Relaxed structures from a DFT study of an O vacancy holding one H in amorphous InGaZnO4 of low density (4.75 g/cm³)

They can include metastable forms and reference structures, such as a clean host or a free molecule. Learned potentials proposed many of the starting structures, and made any amorphous part.

A periodic cell (Ga24HIn24O95Zn24, charge +1), relaxed in r2SCAN:
168
Lattice="13.6523 0 0 0 13.6523 0 0 0 13.6523" pbc="T T T"
In 5.69 2.535 0.016
O 0.552 0.52 0.08
In 10.966 9.626 0.065
Zn 7.856 5.09 0.161
O 6.175 0.561 0.338
O 11.391 7.678 0.49
In 12.706 12.84 0.46
O 9.732 5.016 0.64
O 1.824 6.402 0.554
O 12.547 10.764 0.706
In 2.038 1.785 0.771
O 8.854 9.605 0.755
O 7.558 6.977 1.06
O 6.657 3.966 1.158
Ga 0.624 5.136 1.16
In 5.371 7.725 1.153
Zn 9.39 13.49 1.184
Ga 7.471 10.773 1.298
O 1.799 3.745 1.42
O 3.538 8.751 1.435
O 4.093 2.022 1.484
O 11.252 0.01 1.709
Zn 4.977 0.155 1.787
Ga 2.042 7.735 1.81
O 0.444 8.595 1.79
O 3.691 12.446 2.086
O 6.132 9.871 2.23
O 8.326 12.064 2.203
Ga 13.608 10.361 2.283
Ga 9.848 4.922 2.445
In 12.289 7.611 2.401
In 4.025 10.446 2.513
O 13.556 12.326 2.537
O 13.345 5.783 2.616
O 8.91 1.008 2.714
Zn 8.417 7.185 2.729
O 1.659 1.324 2.869
Zn 10.655 1.705 2.857
Ga 6.44 4.387 2.896
O 10.441 6.629 3.045
O 1.798 10.652 3.003
In 1.876 12.918 3.026
In 3.255 3.261 3.104
O 10.706 3.574 3.217
O 5.536 7.417 3.227
O 6.153 0.268 3.342
O 4.669 4.851 3.309
O 8.091 5.235 3.342
O 2.346 6.8 3.441
O 12.242 9.583 3.361
Zn 12.039 13.085 3.484
Ga 7.891 13.339 3.461
Zn 6.698 8.967 3.854
Ga 4.111 6.536 4.002
O 12.177 1.38 4.081
In 0.405 2.33 4.282
O 6.792 3.196 4.291
O 8.448 8.105 4.343
O 1.796 3.898 4.403
Ga 5.848 1.636 4.47
In 0.673 5.722 4.466
O 3.877 10.02 4.64
O 4.044 2.015 4.671
Ga 2.15 10.618 4.847
Zn 11.214 3.764 5.044
In 10.341 7.062 5.121
O 2.164 12.48 5.079
O 12.475 7.24 5.169
Zn 12.728 9.377 5.161
O 8.177 12.789 5.183
O 13.07 4.017 5.348
O 11.448 12.664 5.294
In 7.879 4.622 5.487
O 4.038 7.187 5.733
O 6.411 9.437 5.699
O 9.954 5.06 5.84
O 0.964 9.691 5.785
O 0.392 1.098 5.994
Ga 4.654 8.983 5.995
Ga 9.782 12.332 5.973
O 5.887 0.975 6.202
Zn 7.607 7.89 6.211
In 11.939 0.889 6.251
H 10.928 2.574 6.341
Ga 4.194 1.781 6.534
Ga 1.592 13.461 6.541
O 0.996 5.983 6.564
O 6.933 6.101 6.584
O 9.515 7.896 6.79
Zn 0.463 4.066 6.938
O 9.553 10.866 7.013
In 7.525 0.149 7.086
O 9.652 0.259 7.072
O 8.177 3.383 7.147
O 12.303 9.368 7.053
O 4.968 3.261 7.292
In 13.08 7.336 7.26
Zn 7.685 10.265 7.292
O 2.851 0.907 7.381
In 2.701 7.209 7.446
Zn 10.008 3.826 7.552
O 3.91 9 7.671
O 0.848 12.291 7.715
In 0.653 10.179 7.837
O 6.955 11.985 7.889
Ga 6.636 3.064 8.096
O 7.031 8.643 8.193
O 1.048 8.18 8.273
O 12.224 0.88 8.382
In 11.135 10.515 8.403
O 11.557 6.647 8.533
Ga 9.915 7.532 8.487
O 0.757 3.289 8.589
In 6.758 6.489 8.633
Zn 4.16 4.251 8.746
Zn 10.328 0.413 8.84
O 7.098 1.431 8.804
O 2.951 5.675 8.788
Zn 1.97 1.66 9.013
O 11.235 3.798 8.969
Zn 5.232 9.027 9.146
O 6.201 4.449 9.319
Zn 12.717 2.518 9.401
O 8.771 6.356 9.358
O 13.047 10.731 9.376
In 13.17 12.796 9.421
O 10.097 9.066 9.479
O 10.922 12.304 9.518
Zn 1.429 4.955 9.608
O 3.374 2.774 9.751
In 6.48 11.868 9.827
Ga 11.644 5.348 9.87
O 5.432 7.25 10.009
O 0.908 0.467 10.18
O 5.075 10.49 10.403
O 13.371 5.332 10.451
O 9.73 0.879 10.56
In 7.803 1.409 10.774
O 7.805 10.671 10.939
Ga 9.289 9.686 10.992
Ga 8.972 6.32 11.186
O 6.609 13.396 11.192
Zn 6.222 4.252 11.251
O 13.202 2.592 11.366
O 10.666 5.683 11.424
Ga 3.098 3.064 11.497
In 10.432 12.775 11.562
O 1.943 4.566 11.746
Zn 5.647 7.006 11.826
Ga 0.398 0.991 11.9
Ga 0.068 4.261 11.928
O 7.428 5.719 11.985
O 9.063 8.051 11.953
Zn 6.08 10.193 12.003
O 10.493 10.652 12.008
O 12.438 13.271 12.005
O 7.147 2.785 12.088
O 4.573 3.772 12.34
O 2.238 1.741 12.357
Ga 7.068 13.022 12.941
O 6.299 8.57 12.981
O 8.922 13.22 13.02
Zn 3.113 5.522 13.069
Zn 11.254 5.861 13.342
O 4.739 6.388 13.359
O 12.995 4.869 13.489
Ga 8.053 8.239 13.474
O 6.49 11.389 13.514

A periodic cell (Ga24HIn24O95Zn24, charge +1), relaxed in HSE06:
168
Lattice="13.6523 0 0 0 13.6523 0 0 0 13.6523" pbc="T T T"
In 5.702 2.53 0.009
O 0.593 0.486 0.086
In 10.968 9.642 0.063
Zn 7.858 5.088 0.163
O 6.147 0.559 0.318
O 11.397 7.702 0.493
In 12.72 12.85 0.486
O 9.734 5.032 0.64
O 1.794 6.406 0.567
O 12.535 10.778 0.714
In 2.033 1.792 0.782
O 8.855 9.61 0.757
O 7.548 6.982 1.054
In 5.354 7.723 1.133
O 6.658 3.955 1.157
Ga 0.61 5.13 1.172
Zn 9.399 13.477 1.2
Ga 7.47 10.775 1.303
O 3.532 8.752 1.437
O 4.083 2.034 1.483
O 1.751 3.725 1.467
O 11.264 0.011 1.717
Zn 4.973 0.16 1.794
Ga 2.032 7.741 1.814
O 0.438 8.6 1.794
O 3.695 12.433 2.094
O 6.125 9.885 2.23
O 8.319 12.061 2.213
Ga 13.6 10.36 2.282
Ga 9.855 4.924 2.439
In 12.283 7.621 2.4
In 4.023 10.441 2.511
O 13.35 5.807 2.628
O 13.56 12.32 2.553
O 8.928 0.991 2.736
Zn 8.413 7.163 2.728
Zn 10.672 1.71 2.836
O 1.665 1.299 2.869
Ga 6.447 4.372 2.894
O 10.443 6.627 3.048
O 1.795 10.65 2.997
In 1.882 12.904 3.017
In 3.268 3.257 3.107
O 10.723 3.577 3.187
O 5.522 7.417 3.195
O 6.169 0.284 3.339
O 4.677 4.842 3.309
O 8.097 5.217 3.338
O 2.351 6.785 3.427
O 12.242 9.576 3.357
Zn 12.047 13.094 3.5
Ga 7.897 13.332 3.476
Zn 6.688 8.965 3.849
Ga 4.115 6.531 3.987
O 12.198 1.39 4.077
In 0.428 2.311 4.274
O 6.794 3.201 4.301
O 8.435 8.089 4.338
O 1.815 3.877 4.408
In 0.702 5.692 4.449
Ga 5.86 1.637 4.477
O 3.866 10.012 4.631
O 4.061 2.022 4.674
Ga 2.147 10.619 4.837
Zn 11.239 3.777 5.008
In 10.32 7.056 5.12
O 2.176 12.477 5.065
O 12.428 7.261 5.195
Zn 12.716 9.377 5.167
O 8.174 12.784 5.197
O 13.094 4 5.325
O 11.431 12.704 5.317
In 7.881 4.619 5.49
O 4.025 7.185 5.714
O 6.395 9.423 5.691
O 9.956 5.044 5.817
O 0.949 9.721 5.778
O 0.41 1.079 5.976
Ga 4.643 8.977 5.986
Ga 9.774 12.355 6.005
In 11.968 0.907 6.242
O 5.889 0.967 6.202
Zn 7.594 7.887 6.21
H 10.943 2.552 6.336
Ga 4.202 1.774 6.533
O 0.979 5.997 6.53
Ga 1.613 13.451 6.53
O 6.94 6.089 6.589
O 9.507 7.88 6.791
Zn 0.487 4.078 6.919
O 9.564 10.889 7.05
In 7.498 0.131 7.108
O 9.6 0.258 7.109
O 12.301 9.385 7.07
O 8.175 3.399 7.152
In 13.067 7.349 7.249
O 4.97 3.244 7.301
Zn 7.688 10.274 7.311
O 2.857 0.903 7.377
In 2.692 7.201 7.428
Zn 10.01 3.83 7.546
O 3.896 8.98 7.656
O 0.879 12.282 7.707
In 0.653 10.174 7.828
O 6.927 11.982 7.914
Ga 6.64 3.069 8.096
O 1.044 8.178 8.236
O 7.017 8.642 8.181
O 12.239 0.877 8.366
In 11.15 10.523 8.429
O 11.562 6.664 8.539
Ga 9.92 7.55 8.489
O 0.747 3.284 8.572
In 6.769 6.496 8.628
Zn 4.168 4.252 8.747
O 2.934 5.663 8.746
Zn 10.352 0.395 8.844
O 7.093 1.44 8.807
Zn 1.972 1.657 9.017
O 11.231 3.815 8.971
Zn 5.207 9.014 9.145
O 6.206 4.454 9.311
Zn 12.712 2.528 9.399
O 8.768 6.385 9.363
O 13.075 10.742 9.367
In 13.203 12.797 9.385
O 10.098 9.08 9.486
O 10.976 12.309 9.544
Zn 1.436 4.926 9.608
O 3.338 2.805 9.764
In 6.452 11.851 9.842
Ga 11.648 5.362 9.87
O 5.435 7.235 9.995
O 0.902 0.456 10.195
O 5.052 10.482 10.41
O 13.372 5.319 10.454
O 9.719 0.855 10.56
In 7.805 1.391 10.762
O 7.777 10.638 10.921
Ga 9.278 9.689 10.998
Zn 6.254 4.222 11.239
Ga 8.97 6.332 11.186
O 6.625 13.38 11.188
O 13.209 2.587 11.373
O 10.664 5.702 11.416
Ga 3.105 3.072 11.517
In 10.45 12.791 11.578
O 1.944 4.575 11.75
Zn 5.673 7.015 11.816
Ga 0.393 0.982 11.916
Ga 0.067 4.256 11.931
O 7.432 5.714 11.979
O 9.05 8.056 11.959
Zn 6.061 10.197 12.017
O 10.47 10.661 12.017
O 7.174 2.759 12.084
O 12.419 13.299 12.071
O 4.608 3.735 12.319
O 2.22 1.771 12.374
Ga 7.075 13.029 12.943
Zn 3.062 5.612 13.02
O 6.297 8.571 12.99
O 8.926 13.217 13.03
Zn 11.257 5.876 13.336
O 4.706 6.416 13.328
O 12.997 4.868 13.489
Ga 8.05 8.248 13.484
O 6.505 11.395 13.514

A periodic cell (Ga24HIn24O95Zn24, net moment 1 μB), relaxed in r2SCAN:
168
Lattice="13.6523 0 0 0 13.6523 0 0 0 13.6523" pbc="T T T"
O 0.621 0.478 0.063
Zn 7.9 5.132 0.125
O 6.144 0.578 0.201
In 10.983 9.579 0.184
In 12.767 12.821 0.49
O 9.76 5.022 0.636
O 1.698 6.511 0.617
O 11.494 7.672 0.627
In 2.041 1.823 0.744
O 12.61 10.755 0.732
O 8.835 9.602 0.828
O 7.56 7.008 0.992
O 6.646 3.986 1.057
In 5.359 7.684 1.113
Zn 9.455 13.615 1.145
Ga 0.578 5.15 1.18
Ga 7.482 10.827 1.278
O 4.104 2.063 1.399
O 1.801 3.784 1.392
O 3.538 8.738 1.443
O 11.313 0.08 1.682
Zn 4.973 0.193 1.689
Ga 2.043 7.749 1.931
O 0.451 8.599 2.027
O 3.712 12.468 2.04
O 8.334 12.186 2.089
O 6.135 9.955 2.215
Ga 9.876 4.925 2.445
Ga 13.597 10.391 2.35
In 4.035 10.465 2.485
In 12.312 7.6 2.61
O 13.579 12.37 2.572
O 8.939 1.094 2.683
O 13.356 5.728 2.705
Zn 8.427 7.195 2.666
Ga 6.449 4.363 2.814
O 1.665 1.331 2.851
Zn 10.688 1.74 2.946
In 3.246 3.286 3.046
O 10.405 6.638 3.045
O 1.821 10.696 2.997
In 1.92 12.937 3.046
O 6.149 0.345 3.245
O 10.787 3.615 3.226
O 5.569 7.422 3.177
O 4.691 4.85 3.265
O 8.082 5.226 3.272
O 12.172 9.69 3.387
Ga 7.89 13.42 3.388
O 2.405 6.73 3.467
Zn 12.043 13.134 3.48
Zn 6.708 8.986 3.794
Ga 4.169 6.54 4.005
O 12.148 1.397 4.231
O 6.781 3.203 4.239
O 8.415 8.092 4.307
Ga 5.828 1.657 4.432
In 0.414 2.252 4.383
O 1.78 3.808 4.366
In 0.715 5.591 4.548
O 3.876 9.943 4.586
O 4.028 2.054 4.658
Ga 2.173 10.577 4.841
Zn 11.224 3.717 5.092
In 10.274 7.075 5.129
O 12.367 7.345 5.098
O 2.353 12.434 5.073
O 8.11 12.849 5.106
Zn 12.629 9.501 5.195
O 11.369 12.623 5.183
In 7.858 4.663 5.433
O 13.085 3.922 5.562
O 6.431 9.502 5.631
O 4.144 7.193 5.734
O 9.92 5.077 5.789
O 0.903 9.787 5.79
O 0.451 0.806 5.92
Ga 9.714 12.361 5.874
Ga 4.698 8.998 5.978
O 5.85 0.995 6.167
Zn 7.584 7.918 6.18
H 10.763 2.59 6.355
O 1.053 6.278 6.433
In 12.03 0.643 6.454
Ga 4.177 1.81 6.508
O 6.935 6.13 6.575
Ga 1.739 13.324 6.552
O 9.475 7.942 6.797
O 9.517 10.891 6.915
O 9.578 0.262 7.044
O 8.092 3.369 7.043
In 7.481 0.202 7.074
O 12.285 9.417 7.09
In 13.085 7.37 7.194
Zn 7.658 10.315 7.165
O 2.876 0.906 7.407
O 4.911 3.194 7.435
Zn 13.413 3.397 7.385
In 2.675 7.304 7.385
Zn 9.96 3.7 7.46
O 3.891 9.07 7.623
O 6.944 12.019 7.845
In 0.615 10.147 7.892
O 1.222 12.173 7.864
O 11.865 12.838 8.048
Ga 6.647 3.102 8.112
O 6.957 8.724 8.124
O 12.709 1.825 8.191
O 1.016 8.199 8.342
In 11.108 10.697 8.354
O 11.567 6.627 8.458
Ga 9.971 7.613 8.479
In 6.787 6.597 8.622
Zn 4.151 4.39 8.723
O 2.892 5.749 8.716
O 7.216 1.505 8.839
Zn 10.146 13.497 8.802
Zn 2.058 1.468 9.069
O 10.832 3.849 9.142
Zn 1.311 4.811 9.145
Zn 5.197 9.12 9.132
O 6.189 4.532 9.264
O 8.778 6.501 9.381
In 13.459 12.727 9.4
O 10.256 9.104 9.485
O 12.985 10.754 9.472
O 2.73 3.163 9.632
Ga 11.604 5.367 9.823
In 6.808 11.742 9.825
O 9.855 11.849 9.842
Zn 11.778 2.281 9.893
O 5.413 7.319 9.984
O 1.027 0.42 10.26
O 13.382 5.107 10.254
O 10.18 1.023 10.374
O 5.122 10.619 10.354
In 8.142 1.441 10.734
Ga 9.457 9.872 10.94
O 7.742 10.356 11.028
O 6.972 13.387 11.072
Zn 6.412 4.235 11.158
Ga 9.042 6.456 11.198
O 13.068 2.557 11.442
O 10.741 5.79 11.427
Ga 2.996 3.227 11.463
In 10.51 12.767 11.623
Zn 5.658 6.992 11.788
Ga 0.388 1.017 11.92
Ga 0.054 4.261 11.883
O 1.896 4.648 11.944
O 7.475 5.777 11.942
O 7.357 2.793 12.023
O 4.698 3.593 12.007
O 9.19 8.137 12.012
Zn 5.988 10.197 11.999
O 12.503 13.258 11.98
O 10.533 10.699 12.204
O 2.19 1.843 12.306
Ga 7.156 13.075 12.874
O 9.002 13.463 12.949
O 6.243 8.577 12.983
Zn 2.964 5.752 13.089
O 4.7 6.344 13.303
Zn 11.278 5.927 13.376
Ga 8.036 8.322 13.417
O 6.567 11.444 13.448
In 5.728 2.555 13.522
O 12.991 4.894 13.455

A periodic cell (Ga24HIn24O95Zn24, net moment 1 μB), relaxed in HSE06:
168
Lattice="13.6523 0 0 0 13.6523 0 0 0 13.6523" pbc="T T T"
O 0.641 0.464 0.067
Zn 7.905 5.134 0.127
O 6.119 0.576 0.191
In 10.985 9.588 0.18
In 12.781 12.825 0.508
O 9.764 5.029 0.642
O 1.682 6.508 0.611
O 11.493 7.692 0.632
O 12.608 10.762 0.725
In 2.029 1.824 0.758
O 8.836 9.598 0.85
O 7.551 7.01 0.985
O 6.649 3.974 1.056
In 5.345 7.688 1.09
Ga 0.575 5.146 1.185
Zn 9.462 13.613 1.16
Ga 7.487 10.829 1.284
O 4.088 2.063 1.405
O 1.774 3.767 1.419
O 3.534 8.743 1.439
O 11.325 0.073 1.687
Zn 4.972 0.196 1.706
Ga 2.039 7.747 1.918
O 0.45 8.593 2.027
O 3.714 12.456 2.047
O 8.333 12.188 2.097
O 6.13 9.981 2.221
Ga 13.597 10.383 2.336
Ga 9.887 4.924 2.447
In 4.032 10.459 2.483
In 12.308 7.607 2.614
O 13.586 12.358 2.572
O 8.963 1.081 2.709
O 13.368 5.747 2.713
Zn 8.428 7.177 2.66
Ga 6.463 4.352 2.814
O 1.659 1.306 2.857
Zn 10.714 1.742 2.943
In 3.262 3.277 3.047
O 10.408 6.637 3.045
O 1.819 10.691 2.99
In 1.923 12.921 3.031
O 5.558 7.426 3.141
O 6.172 0.358 3.247
O 10.808 3.616 3.21
O 4.705 4.836 3.263
O 8.091 5.212 3.269
O 2.42 6.706 3.432
O 12.181 9.688 3.376
Ga 7.905 13.415 3.403
Zn 12.052 13.123 3.488
Zn 6.696 8.991 3.791
Ga 4.177 6.534 3.98
O 12.173 1.378 4.242
O 6.79 3.211 4.248
O 8.398 8.081 4.299
Ga 5.849 1.661 4.438
In 0.431 2.227 4.393
O 1.799 3.775 4.364
In 0.753 5.554 4.523
O 3.869 9.949 4.58
O 4.052 2.051 4.662
Ga 2.17 10.581 4.83
Zn 11.234 3.744 5.078
In 10.242 7.089 5.123
O 12.309 7.389 5.112
O 2.344 12.436 5.058
O 8.125 12.845 5.119
Zn 12.635 9.502 5.192
O 11.363 12.631 5.199
In 7.863 4.664 5.441
O 13.104 3.907 5.534
O 6.415 9.49 5.631
O 4.132 7.192 5.704
O 9.912 5.092 5.769
O 0.904 9.806 5.787
Ga 9.719 12.358 5.903
O 0.474 0.813 5.955
Ga 4.684 8.992 5.969
O 5.875 0.993 6.166
Zn 7.564 7.914 6.179
H 10.741 2.603 6.329
O 1.032 6.322 6.368
In 12.052 0.624 6.454
Ga 4.199 1.792 6.507
O 6.931 6.119 6.58
Ga 1.763 13.313 6.551
O 9.456 7.941 6.799
O 9.523 10.901 6.959
In 7.484 0.187 7.085
O 9.567 0.244 7.077
O 8.09 3.389 7.055
O 12.301 9.43 7.1
In 13.068 7.375 7.173
Zn 7.659 10.315 7.205
In 2.66 7.283 7.35
O 2.914 0.874 7.416
O 4.916 3.175 7.435
Zn 13.398 3.386 7.371
Zn 9.963 3.703 7.465
O 3.866 9.044 7.605
In 0.636 10.123 7.886
O 6.923 12.026 7.866
O 1.262 12.147 7.855
O 11.899 12.821 8.05
Ga 6.648 3.102 8.111
O 6.929 8.717 8.116
O 12.626 1.835 8.159
O 1.011 8.174 8.314
In 11.144 10.687 8.371
O 11.566 6.65 8.46
Ga 9.967 7.633 8.479
In 6.79 6.597 8.618
Zn 4.151 4.372 8.72
O 2.886 5.731 8.668
O 7.215 1.504 8.834
Zn 10.183 13.474 8.818
Zn 2.132 1.432 9.103
Zn 5.162 9.093 9.13
O 10.821 3.88 9.157
Zn 1.319 4.83 9.195
O 6.187 4.526 9.263
O 8.77 6.527 9.381
In 13.507 12.701 9.37
O 10.251 9.118 9.49
O 13.035 10.745 9.469
O 2.763 3.142 9.656
Ga 11.598 5.395 9.829
In 6.675 11.778 9.828
Zn 11.755 2.299 9.893
O 9.945 11.831 9.881
O 5.413 7.298 9.973
O 1.018 0.414 10.261
O 13.367 5.113 10.275
O 10.157 1.015 10.381
O 5.066 10.597 10.37
In 8.13 1.432 10.721
Ga 9.44 9.948 10.91
O 7.714 10.402 10.949
O 6.951 13.394 11.075
Zn 6.42 4.222 11.156
Ga 9.032 6.493 11.195
O 13.065 2.55 11.445
O 10.73 5.831 11.424
Ga 3.003 3.223 11.485
In 10.516 12.785 11.655
Zn 5.686 7.008 11.783
Ga 0.378 1.01 11.929
Ga 0.046 4.252 11.889
O 1.891 4.65 11.918
O 7.478 5.775 11.936
O 7.355 2.772 12.012
O 4.704 3.576 12.025
O 9.152 8.171 11.998
Zn 6.008 10.202 11.998
O 12.487 13.276 12.035
O 10.481 10.719 12.241
O 2.173 1.856 12.322
Ga 7.156 13.087 12.877
Zn 2.931 5.811 13.038
O 6.252 8.586 12.988
O 8.996 13.475 12.958
O 4.67 6.384 13.274
Zn 11.279 5.939 13.372
Ga 8.042 8.329 13.43
O 6.6 11.447 13.441
In 5.736 2.549 13.524
O 12.993 4.888 13.46

A periodic cell (Ga24HIn24O95Zn24, charge -1), relaxed in r2SCAN:
168
Lattice="13.6523 0 0 0 13.6523 0 0 0 13.6523" pbc="T T T"
O 0.59 0.463 0.024
In 5.733 2.514 0.042
In 10.929 9.541 0.027
Zn 7.893 5.076 0.169
In 12.755 12.726 0.305
O 6.15 0.53 0.357
O 11.395 7.619 0.532
O 12.614 10.655 0.548
O 1.873 6.328 0.575
O 9.759 4.896 0.686
In 2.058 1.736 0.803
O 8.851 9.579 0.848
O 7.605 6.974 1.031
Zn 9.424 13.542 1.067
O 6.661 3.969 1.188
Ga 0.656 5.077 1.173
In 5.417 7.673 1.165
Ga 7.489 10.776 1.347
O 4.1 1.979 1.536
O 1.813 3.681 1.455
O 3.578 8.688 1.467
O 11.309 13.621 1.536
O 0.49 8.497 1.729
Ga 2.083 7.662 1.83
Zn 5.013 0.137 1.859
O 3.737 12.404 2.125
Ga 13.629 10.258 2.162
O 8.347 12.137 2.155
O 6.146 9.863 2.28
In 12.314 7.529 2.446
O 13.598 12.234 2.369
O 8.967 1.1 2.547
Ga 9.87 4.78 2.495
O 13.35 5.692 2.61
In 4.037 10.39 2.561
Zn 8.505 7.126 2.68
O 1.62 1.255 2.89
Zn 10.743 1.591 2.922
Ga 6.459 4.336 2.939
O 10.441 6.512 3.036
O 1.818 10.6 2.958
In 1.868 12.846 2.973
In 3.255 3.181 3.175
O 5.526 7.333 3.234
O 12.25 9.483 3.205
O 10.786 3.47 3.3
Zn 11.971 12.852 3.282
O 6.234 0.274 3.381
O 4.676 4.771 3.374
O 8.119 5.171 3.373
Ga 8.011 13.449 3.414
O 2.335 6.702 3.452
Zn 6.72 8.844 3.832
Ga 4.096 6.463 4.024
O 12.162 1.034 4.19
In 0.344 2.194 4.337
O 6.826 3.155 4.346
O 8.455 8.022 4.329
O 1.736 3.787 4.422
In 0.613 5.617 4.479
Ga 5.916 1.576 4.581
O 11.243 11.679 4.558
O 4.098 1.96 4.728
O 3.767 9.941 4.682
Ga 2.061 10.603 4.824
Zn 12.286 10.053 5.031
O 2.179 12.481 5.048
In 10.318 6.952 5.106
O 12.427 7.024 5.063
Zn 11.142 3.623 5.18
O 8.488 13.152 5.151
O 13.021 3.865 5.386
In 7.832 4.603 5.56
O 6.335 9.381 5.637
O 0.621 9.991 5.642
O 3.974 7.131 5.745
Ga 9.842 12.042 5.666
O 9.927 4.959 5.908
Ga 4.604 8.912 6.007
O 0.418 1.045 6.106
Zn 7.631 7.917 6.24
O 5.968 0.997 6.329
H 10.89 2.332 6.364
In 12.025 0.799 6.478
Ga 4.274 1.798 6.607
O 0.925 5.972 6.567
O 6.911 6.123 6.604
Ga 1.7 13.433 6.555
O 9.227 10.69 6.734
O 9.513 7.76 6.789
O 12.068 9.459 6.902
Zn 0.367 4.084 6.991
In 12.975 7.469 7.042
O 10.932 12.779 7.051
Zn 7.381 10.343 7.187
In 7.622 0.16 7.339
O 4.949 3.352 7.309
O 8.129 3.449 7.295
O 2.896 0.932 7.402
In 2.587 7.239 7.444
O 3.862 8.956 7.679
In 0.365 10.31 7.715
Zn 9.877 3.997 7.764
O 6.595 11.982 7.831
O 0.988 12.316 7.799
O 0.912 8.341 8.074
O 6.922 8.656 8.146
Ga 6.572 3.118 8.213
In 10.828 10.705 8.16
O 11.623 6.734 8.524
Ga 9.961 7.593 8.507
Zn 9.901 0.012 8.645
O 12.158 0.856 8.639
O 0.659 3.269 8.621
In 6.772 6.561 8.666
Zn 4.172 4.399 8.755
O 2.884 5.756 8.815
Zn 1.974 1.74 8.966
O 11.249 3.919 9.004
O 6.808 1.56 9.063
Zn 5.155 9.049 9.191
O 12.689 11.018 9.183
O 6.149 4.565 9.375
O 8.803 6.411 9.381
O 10.136 9.134 9.434
Zn 12.572 2.529 9.514
In 13.306 12.931 9.456
Zn 1.44 4.865 9.613
O 3.28 2.948 9.733
O 9.882 11.852 9.722
In 6.446 11.829 9.827
Ga 11.708 5.473 9.89
O 5.421 7.289 10.053
O 1.115 0.49 10.21
O 9.814 0.922 10.398
O 13.42 5.359 10.495
O 4.965 10.504 10.45
In 7.875 1.37 10.825
Ga 9.377 10.117 10.788
O 7.64 10.505 10.932
Ga 9.033 6.478 11.218
O 6.621 13.361 11.197
Zn 6.333 4.23 11.275
O 13.25 2.594 11.411
O 10.711 5.757 11.443
Ga 3.147 3.077 11.513
In 10.437 12.882 11.514
O 1.972 4.553 11.805
Zn 5.704 6.986 11.847
O 12.522 13.228 11.804
Ga 0.528 1.028 11.883
Ga 0.099 4.277 11.959
O 7.501 5.755 11.993
O 9.165 8.173 11.986
Zn 6.004 10.163 12.026
O 10.444 10.793 12.148
O 7.235 2.782 12.159
O 4.639 3.736 12.341
O 2.324 1.743 12.394
Ga 7.044 12.999 12.943
O 8.88 13.38 12.918
O 6.287 8.559 13.022
Zn 3.17 5.488 13.089
Zn 11.243 5.823 13.384
O 4.796 6.331 13.375
Ga 8.073 8.286 13.438
O 13.006 4.838 13.518
O 6.515 11.363 13.543
